Relaxed surfaces of TaTi4N5 (Immm)

Miller indices refer to the conventional cell with roughly a = 3.0 Å, b = 4.3 Å, c = 15.1 Å. A slab's termination, or an adsorbate's site, needn't be the most stable one. Unless it was free, the lattice is the bulk crystal's, which may come from another functional.

A (105) slab (20 N, 4 Ta and 16 Ti atoms), relaxed in r2SCAN:
40
Lattice="4.2623 0 0 -2.1312 10.686 0 0 0 21.3669" pbc="T T F"
N 2.131 4.258 7.255
N 0 2.119 7.445
N -0.001 6.437 7.384
N 2.131 0.005 7.502
N 2.132 8.572 7.459
Ti 0 0.023 7.64
Ti 2.131 2.168 7.589
Ti 0 4.222 7.559
Ta 2.131 6.384 7.58
Ti 0 8.613 7.636
Ta 2.131 4.283 9.492
N 0 0.018 9.621
Ti 2.131 0.039 9.649
Ti 0 2.127 9.603
N 2.131 2.135 9.646
N 0 4.275 9.6
Ti 0 6.424 9.644
N 2.131 6.474 9.609
N 0 8.569 9.593
Ti 2.131 8.591 9.671
Ti 0 0.023 11.723
N 2.131 4.311 11.721
N 0 6.428 11.746
Ti 2.131 6.408 11.718
Ti 0 8.542 11.696
N 0 2.172 11.767
Ti 0 4.32 11.764
N 2.131 8.564 11.774
N 0 10.658 11.758
Ta 2.131 2.164 11.875
Ti 0 6.424 13.727
Ti 2.131 8.52 13.731
Ta 2.132 0.062 13.787
Ti 0 2.225 13.808
Ti 2.131 4.279 13.777
N 0 4.327 13.922
N 2.131 6.441 13.865
N 0 8.56 13.908
N 0.001 0.009 13.983
N 2.131 2.189 14.112

A (105) slab with Cl added as an adsorbate (1 Cl, 40 N, 8 Ta and 32 Ti atoms), relaxed in r2SCAN with the first 40 atoms held:
81
Lattice="8.5246 0 0 -2.1312 10.686 0 0 0 21.3669" pbc="T T F"
N 2.131 4.258 6.005
N 6.393 4.258 6.005
N -0.001 6.437 6.134
N 4.262 6.437 6.134
N 0 2.119 6.195
N 4.262 2.119 6.195
N 2.132 8.572 6.209
N 6.394 8.572 6.209
N 2.131 0.005 6.252
N 6.394 0.005 6.252
Ti 2.131 2.168 6.339
Ti 6.394 2.168 6.339
Ti 0 4.222 6.309
Ti 4.262 4.222 6.309
Ta 2.131 6.384 6.33
Ta 6.393 6.384 6.33
Ti 0 0.023 6.39
Ti 4.262 0.023 6.39
Ti 0 8.613 6.386
Ti 4.262 8.613 6.386
Ta 2.131 4.283 8.242
Ta 6.394 4.283 8.242
N 0 8.569 8.343
N 4.262 8.569 8.343
N 0 0.018 8.371
Ti 2.131 0.039 8.399
N 4.262 0.018 8.371
Ti 6.393 0.039 8.399
Ti 0 2.127 8.353
N 2.131 2.135 8.396
Ti 4.262 2.127 8.353
N 6.393 2.135 8.396
N 0 4.275 8.35
N 4.262 4.275 8.35
Ti 0 6.424 8.394
Ti 4.263 6.424 8.394
N 2.131 6.474 8.359
N 6.394 6.474 8.359
Ti 2.131 8.591 8.421
Ti 6.394 8.591 8.421
Ti 4.296 0.021 10.461
Ti 8.491 0.023 10.461
N 0 2.171 10.526
N 4.263 2.166 10.527
Ti -0.005 4.322 10.519
N 2.131 4.31 10.47
Ti 4.266 4.315 10.512
N 6.392 4.3 10.465
N -0.001 6.429 10.498
Ti 2.13 6.399 10.461
N 4.262 6.436 10.499
Ti 6.395 6.397 10.467
Ti 0 8.541 10.45
N 2.132 8.557 10.529
Ti 4.262 8.576 10.461
N 6.393 8.56 10.529
N 0 10.659 10.515
N 4.262 10.663 10.533
Ta 6.394 2.134 10.609
Ta 2.131 2.164 10.624
Ta 2.13 0.055 12.529
Ti 2.133 4.269 12.528
Ti 6.392 4.279 12.522
Ti -0.003 6.419 12.481
Ti 4.264 6.413 12.475
Ti 2.145 8.522 12.487
Ti 6.379 8.519 12.488
Ti 0.017 2.215 12.566
Ti 4.245 2.219 12.565
N 2.13 6.439 12.599
N 6.394 6.441 12.609
N 4.26 8.533 12.61
N 0.002 8.557 12.648
N 0.013 0.008 12.673
N 4.248 0.007 12.67
Ta 6.395 0.064 12.714
N -0.001 4.325 12.672
N 4.263 4.322 12.671
N 6.393 2.2 12.809
N 2.131 2.183 12.861
Cl 4.261 10.584 15.133

A (105) slab with Cl added as an adsorbate (1 Cl, 40 N, 8 Ta and 32 Ti atoms), relaxed in r2SCAN with the first 40 atoms held:
81
Lattice="8.5246 0 0 -2.1312 10.686 0 0 0 21.3669" pbc="T T F"
N 2.131 4.258 6.005
N 6.393 4.258 6.005
N -0.001 6.437 6.134
N 4.262 6.437 6.134
N 0 2.119 6.195
N 4.262 2.119 6.195
N 2.132 8.572 6.209
N 6.394 8.572 6.209
N 2.131 0.005 6.252
N 6.394 0.005 6.252
Ti 2.131 2.168 6.339
Ti 6.394 2.168 6.339
Ti 0 4.222 6.309
Ti 4.262 4.222 6.309
Ta 2.131 6.384 6.33
Ta 6.393 6.384 6.33
Ti 0 0.023 6.39
Ti 4.262 0.023 6.39
Ti 0 8.613 6.386
Ti 4.262 8.613 6.386
Ta 2.131 4.283 8.242
Ta 6.394 4.283 8.242
N 0 8.569 8.343
N 4.262 8.569 8.343
N 0 0.018 8.371
Ti 2.131 0.039 8.399
N 4.262 0.018 8.371
Ti 6.393 0.039 8.399
Ti 0 2.127 8.353
N 2.131 2.135 8.396
Ti 4.262 2.127 8.353
N 6.393 2.135 8.396
N 0 4.275 8.35
N 4.262 4.275 8.35
Ti 0 6.424 8.394
Ti 4.263 6.424 8.394
N 2.131 6.474 8.359
N 6.394 6.474 8.359
Ti 2.131 8.591 8.421
Ti 6.394 8.591 8.421
Ti 0.003 0.024 10.485
Ti 4.259 0.029 10.477
N -0.001 2.175 10.524
N 4.264 2.178 10.525
Ti 0.026 4.319 10.485
N 2.13 4.299 10.506
Ti 4.234 4.322 10.485
N 6.393 4.305 10.485
N 0 6.43 10.501
Ti 2.132 6.382 10.457
N 4.261 6.429 10.5
Ti 6.393 6.402 10.46
Ti -0.002 8.548 10.457
Ti 4.263 8.54 10.452
N 2.131 8.554 10.525
N 6.393 8.556 10.527
N 0.001 10.65 10.496
N 4.261 10.652 10.507
Ta 2.131 2.154 10.61
Ta 6.394 2.155 10.625
Ta 2.13 0.063 12.531
Ta 6.393 0.064 12.539
Ti 6.394 4.271 12.526
Ti 0.01 6.413 12.482
Ti 4.251 6.414 12.481
Ti 2.129 8.523 12.48
Ti 6.395 8.513 12.486
Ti -0.008 2.231 12.565
Ti 4.27 2.229 12.565
N -0.01 4.319 12.605
N 4.271 4.32 12.604
N 6.392 6.435 12.598
N 2.132 6.466 12.556
N 0 0 12.737
N 4.261 0.005 12.734
N 0 8.554 12.655
N 4.263 8.559 12.65
N 2.13 2.181 12.82
Ti 2.13 4.271 12.753
N 6.394 2.189 12.858
Cl 2.124 4.527 15.098

A (105) slab with OH added as an adsorbate (1 H, 40 N, 1 O, 8 Ta and 32 Ti atoms), relaxed in r2SCAN with the first 40 atoms held:
82
Lattice="8.5246 0 0 -2.1312 10.686 0 0 0 21.3669" pbc="T T F"
N 2.131 4.258 6.005
N 6.393 4.258 6.005
N -0.001 6.437 6.134
N 4.262 6.437 6.134
N 0 2.119 6.195
N 4.262 2.119 6.195
N 2.132 8.572 6.209
N 6.394 8.572 6.209
N 2.131 0.005 6.252
N 6.394 0.005 6.252
Ti 2.131 2.168 6.339
Ti 6.394 2.168 6.339
Ti 0 4.222 6.309
Ti 4.262 4.222 6.309
Ta 2.131 6.384 6.33
Ta 6.393 6.384 6.33
Ti 0 0.023 6.39
Ti 4.262 0.023 6.39
Ti 0 8.613 6.386
Ti 4.262 8.613 6.386
Ta 2.131 4.283 8.242
Ta 6.394 4.283 8.242
N 0 8.569 8.343
N 4.262 8.569 8.343
N 0 0.018 8.371
Ti 2.131 0.039 8.399
N 4.262 0.018 8.371
Ti 6.393 0.039 8.399
Ti 0 2.127 8.353
N 2.131 2.135 8.396
Ti 4.262 2.127 8.353
N 6.393 2.135 8.396
N 0 4.275 8.35
N 4.262 4.275 8.35
Ti 0 6.424 8.394
Ti 4.263 6.424 8.394
N 2.131 6.474 8.359
N 6.394 6.474 8.359
Ti 2.131 8.591 8.421
Ti 6.394 8.591 8.421
Ti 0.033 0.016 10.443
Ti 4.23 0.018 10.442
Ti 4.263 8.539 10.445
N 0 2.163 10.524
N 4.263 2.168 10.524
Ti 0.012 4.316 10.518
N 2.13 4.303 10.454
Ti 4.248 4.322 10.521
N 6.394 4.31 10.471
N -0.001 6.44 10.499
Ti 2.13 6.387 10.481
N 4.262 6.428 10.496
Ti 6.395 6.399 10.455
Ti -0.001 8.588 10.461
N 2.13 8.558 10.525
N 6.394 8.557 10.526
N 4.262 10.66 10.515
Ta 2.131 2.149 10.595
Ta 6.394 2.166 10.631
N 0.001 10.681 10.567
Ta 6.391 0.065 12.522
Ti 2.13 4.29 12.517
Ti 6.395 4.269 12.527
Ti 0.001 6.414 12.476
Ti 4.26 6.414 12.478
Ti 2.132 8.51 12.48
Ti 6.391 8.52 12.477
Ti -0.037 2.218 12.558
Ti 4.299 2.219 12.559
N 2.134 6.441 12.623
N 6.391 6.438 12.6
N 4.272 0.009 12.662
N 8.515 0.006 12.659
N 0.001 4.323 12.679
N 4.26 4.323 12.678
N -0.003 8.539 12.657
N 4.265 8.558 12.655
Ta 2.135 0.042 12.801
N 2.131 2.174 12.795
N 6.393 2.187 12.88
O 0.001 10.668 14.759
H -0.001 9.827 15.219

A (105) slab with OH added as an adsorbate (1 H, 40 N, 1 O, 8 Ta and 32 Ti atoms), relaxed in r2SCAN with the first 40 atoms held:
82
Lattice="8.5246 0 0 -2.1312 10.686 0 0 0 21.3669" pbc="T T F"
N 2.131 4.258 6.005
N 6.393 4.258 6.005
N -0.001 6.437 6.134
N 4.262 6.437 6.134
N 0 2.119 6.195
N 4.262 2.119 6.195
N 2.132 8.572 6.209
N 6.394 8.572 6.209
N 2.131 0.005 6.252
N 6.394 0.005 6.252
Ti 2.131 2.168 6.339
Ti 6.394 2.168 6.339
Ti 0 4.222 6.309
Ti 4.262 4.222 6.309
Ta 2.131 6.384 6.33
Ta 6.393 6.384 6.33
Ti 0 0.023 6.39
Ti 4.262 0.023 6.39
Ti 0 8.613 6.386
Ti 4.262 8.613 6.386
Ta 2.131 4.283 8.242
Ta 6.394 4.283 8.242
N 0 8.569 8.343
N 4.262 8.569 8.343
N 0 0.018 8.371
Ti 2.131 0.039 8.399
N 4.262 0.018 8.371
Ti 6.393 0.039 8.399
Ti 0 2.127 8.353
N 2.131 2.135 8.396
Ti 4.262 2.127 8.353
N 6.393 2.135 8.396
N 0 4.275 8.35
N 4.262 4.275 8.35
Ti 0 6.424 8.394
Ti 4.263 6.424 8.394
N 2.131 6.474 8.359
N 6.394 6.474 8.359
Ti 2.131 8.591 8.421
Ti 6.394 8.591 8.421
Ti 4.262 8.541 10.45
Ti 0.008 0.024 10.485
Ti 4.255 0.026 10.479
N -0.002 2.175 10.519
N 4.265 2.178 10.521
Ti 0.037 4.32 10.475
N 2.131 4.29 10.51
Ti 4.224 4.325 10.476
N 6.394 4.305 10.488
N 0.001 6.432 10.497
Ti 2.133 6.378 10.459
N 4.262 6.429 10.494
Ti 6.394 6.404 10.453
Ti 0 8.558 10.463
N 2.133 8.551 10.526
N 6.392 8.557 10.524
N 0.001 10.647 10.482
N 4.262 10.653 10.507
Ta 2.131 2.141 10.599
Ta 6.394 2.156 10.634
Ta 2.131 0.057 12.522
Ta 6.395 0.066 12.538
Ti 6.394 4.263 12.521
Ti 0 6.421 12.468
Ti 4.262 6.42 12.467
Ti 2.13 8.528 12.478
Ti 6.394 8.519 12.482
Ti -0.022 2.229 12.556
Ti 4.285 2.224 12.557
N -0.007 4.322 12.601
N 4.27 4.322 12.598
N 6.392 6.436 12.601
N 2.133 6.457 12.599
N 0.003 0.002 12.742
N 4.26 0.005 12.741
N -0.002 8.551 12.661
N 4.264 8.56 12.654
N 2.13 2.193 12.81
N 6.395 2.191 12.875
Ti 2.132 4.287 12.872
O 2.138 4.388 14.735
H 2.139 5.253 15.152

A (105) slab (40 N, 8 Ta and 32 Ti atoms), relaxed in HSE06+D4 with the first 40 atoms held:
80
Lattice="8.5246 0 0 -2.1312 10.686 0 0 0 21.3669" pbc="T T F"
N 2.131 4.258 6.005
N 6.393 4.258 6.005
N -0.001 6.437 6.134
N 4.262 6.437 6.134
N 0 2.119 6.195
N 4.262 2.119 6.195
N 2.132 8.572 6.209
N 6.394 8.572 6.209
N 2.131 0.005 6.252
N 6.394 0.005 6.252
Ti 2.131 2.168 6.339
Ti 6.394 2.168 6.339
Ti 0 4.222 6.309
Ti 4.262 4.222 6.309
Ta 2.131 6.384 6.33
Ta 6.393 6.384 6.33
Ti 0 0.023 6.39
Ti 4.262 0.023 6.39
Ti 0 8.613 6.386
Ti 4.262 8.613 6.386
Ta 2.131 4.283 8.242
Ta 6.394 4.283 8.242
N 0 8.569 8.343
N 4.262 8.569 8.343
N 0 0.018 8.371
Ti 2.131 0.039 8.399
N 4.262 0.018 8.371
Ti 6.393 0.039 8.399
Ti 0 2.127 8.353
N 2.131 2.135 8.396
Ti 4.262 2.127 8.353
N 6.393 2.135 8.396
N 0 4.275 8.35
N 4.262 4.275 8.35
Ti 0 6.424 8.394
Ti 4.263 6.424 8.394
N 2.131 6.474 8.359
N 6.394 6.474 8.359
Ti 2.131 8.591 8.421
Ti 6.394 8.591 8.421
Ti 0 0.059 10.403
Ti 4.263 0.059 10.403
N 2.134 4.299 10.449
N 6.396 4.299 10.449
Ti 2.132 6.381 10.394
Ti 6.394 6.381 10.394
Ti 0.001 8.52 10.405
Ti 4.263 8.52 10.405
N 0.001 2.205 10.485
N 4.263 2.205 10.485
Ti 0.006 4.36 10.452
Ti 4.268 4.36 10.452
N 0.003 6.434 10.46
N 4.265 6.434 10.46
N 2.132 8.557 10.5
N 6.395 8.557 10.5
N 0 10.626 10.463
N 4.262 10.626 10.463
Ta 2.133 2.137 10.581
Ta 6.395 2.137 10.581
Ti 0.007 6.409 12.401
Ti 4.269 6.409 12.401
Ti 2.135 8.521 12.406
Ti 6.398 8.521 12.406
Ta 2.133 0.099 12.472
Ta 6.395 0.099 12.472
Ti 0.002 2.231 12.491
Ti 4.265 2.231 12.491
Ti 2.133 4.251 12.466
Ti 6.395 4.251 12.466
N 2.133 6.451 12.533
N 6.395 6.451 12.533
N 0.002 4.328 12.61
N 4.264 4.328 12.61
N 0.002 8.552 12.581
N 4.264 8.552 12.581
N 0.002 0.004 12.671
N 4.264 0.004 12.671
N 2.135 2.208 12.809
N 6.397 2.208 12.809

A (105) slab with Cl added as an adsorbate (1 Cl, 40 N, 8 Ta and 32 Ti atoms), relaxed in HSE06+D4 with the first 40 atoms held:
81
Lattice="8.5246 0 0 -2.1312 10.686 0 0 0 21.3669" pbc="T T F"
N 2.131 4.258 6.005
N 6.393 4.258 6.005
N -0.001 6.437 6.134
N 4.262 6.437 6.134
N 0 2.119 6.195
N 4.262 2.119 6.195
N 2.132 8.572 6.209
N 6.394 8.572 6.209
N 2.131 0.005 6.252
N 6.394 0.005 6.252
Ti 2.131 2.168 6.339
Ti 6.394 2.168 6.339
Ti 0 4.222 6.309
Ti 4.262 4.222 6.309
Ta 2.131 6.384 6.33
Ta 6.393 6.384 6.33
Ti 0 0.023 6.39
Ti 4.262 0.023 6.39
Ti 0 8.613 6.386
Ti 4.262 8.613 6.386
Ta 2.131 4.283 8.242
Ta 6.394 4.283 8.242
N 0 8.569 8.343
N 4.262 8.569 8.343
N 0 0.018 8.371
Ti 2.131 0.039 8.399
N 4.262 0.018 8.371
Ti 6.393 0.039 8.399
Ti 0 2.127 8.353
N 2.131 2.135 8.396
Ti 4.262 2.127 8.353
N 6.393 2.135 8.396
N 0 4.275 8.35
N 4.262 4.275 8.35
Ti 0 6.424 8.394
Ti 4.263 6.424 8.394
N 2.131 6.474 8.359
N 6.394 6.474 8.359
Ti 2.131 8.591 8.421
Ti 6.394 8.591 8.421
Ti 4.32 0.038 10.387
Ti 8.47 0.053 10.386
Ti 4.269 4.373 10.445
Ti 2.127 6.377 10.399
Ti 6.399 6.378 10.395
Ti 0.001 8.514 10.413
Ti 4.264 8.545 10.43
N 0.003 2.198 10.491
N 4.261 2.192 10.493
N 2.133 4.303 10.453
N 6.393 4.291 10.452
Ti 0 4.372 10.456
N 0.002 6.439 10.457
N 4.267 6.45 10.459
N 2.131 8.556 10.504
N 6.396 8.56 10.504
N 0 10.641 10.478
N 4.264 10.618 10.488
Ta 6.394 2.105 10.581
Ta 2.133 2.155 10.587
Ti -0.002 6.41 12.403
Ti 4.275 6.398 12.4
Ti 2.151 8.52 12.413
Ti 6.382 8.526 12.411
Ta 2.132 0.087 12.468
Ti 0.037 2.225 12.497
Ti 4.229 2.228 12.497
Ti 2.131 4.232 12.469
Ti 6.395 4.233 12.462
N 2.132 6.455 12.52
N 6.394 6.452 12.52
N 4.264 8.524 12.539
N 0.015 0.007 12.592
N 4.251 0.01 12.59
Ta 6.394 0.127 12.64
N 0.002 4.325 12.603
N 4.264 4.32 12.601
N 0.002 8.556 12.583
N 2.134 2.197 12.824
N 6.395 2.224 12.784
Cl 4.262 10.597 15.049

A (105) slab with OH added as an adsorbate (1 H, 40 N, 1 O, 8 Ta and 32 Ti atoms), relaxed in HSE06+D4 with the first 40 atoms held:
82
Lattice="8.5246 0 0 -2.1312 10.686 0 0 0 21.3669" pbc="T T F"
N 2.131 4.258 6.005
N 6.393 4.258 6.005
N -0.001 6.437 6.134
N 4.262 6.437 6.134
N 0 2.119 6.195
N 4.262 2.119 6.195
N 2.132 8.572 6.209
N 6.394 8.572 6.209
N 2.131 0.005 6.252
N 6.394 0.005 6.252
Ti 2.131 2.168 6.339
Ti 6.394 2.168 6.339
Ti 0 4.222 6.309
Ti 4.262 4.222 6.309
Ta 2.131 6.384 6.33
Ta 6.393 6.384 6.33
Ti 0 0.023 6.39
Ti 4.262 0.023 6.39
Ti 0 8.613 6.386
Ti 4.262 8.613 6.386
Ta 2.131 4.283 8.242
Ta 6.394 4.283 8.242
N 0 8.569 8.343
N 4.262 8.569 8.343
N 0 0.018 8.371
Ti 2.131 0.039 8.399
N 4.262 0.018 8.371
Ti 6.393 0.039 8.399
Ti 0 2.127 8.353
N 2.131 2.135 8.396
Ti 4.262 2.127 8.353
N 6.393 2.135 8.396
N 0 4.275 8.35
N 4.262 4.275 8.35
Ti 0 6.424 8.394
Ti 4.263 6.424 8.394
N 2.131 6.474 8.359
N 6.394 6.474 8.359
Ti 2.131 8.591 8.421
Ti 6.394 8.591 8.421
Ti 0.058 0.025 10.375
Ti 4.203 0.042 10.375
N 2.13 4.293 10.433
N 6.395 4.299 10.447
Ti 0.014 4.369 10.448
Ti 2.134 6.361 10.4
Ti 6.393 6.371 10.393
Ti 4.263 8.515 10.409
Ti 0.001 8.566 10.434
N -0.004 2.181 10.49
N 4.266 2.187 10.488
Ti 4.253 4.367 10.46
N 4.266 6.436 10.457
N 0.004 6.454 10.462
N 2.134 8.557 10.498
N 6.392 8.552 10.499
N 0.001 10.642 10.525
N 4.262 10.645 10.482
Ta 2.131 2.125 10.581
Ta 6.395 2.155 10.588
Ti 0.008 6.395 12.398
Ti 4.264 6.4 12.4
Ti 2.14 8.516 12.402
Ti 6.392 8.517 12.403
Ta 6.396 0.086 12.465
Ti -0.043 2.222 12.49
Ti 4.308 2.22 12.491
Ti 2.134 4.224 12.458
Ti 6.39 4.235 12.465
N 6.394 6.449 12.522
N 2.131 6.452 12.522
N 4.276 0.001 12.584
N 8.516 0.006 12.582
N 0.004 4.319 12.606
N 4.262 4.319 12.612
N 0.002 8.522 12.58
N 4.263 8.551 12.592
Ta 2.133 0.101 12.72
N 2.133 2.194 12.795
N 6.396 2.197 12.831
O 0.001 10.659 14.675
H 0.008 9.791 15.078
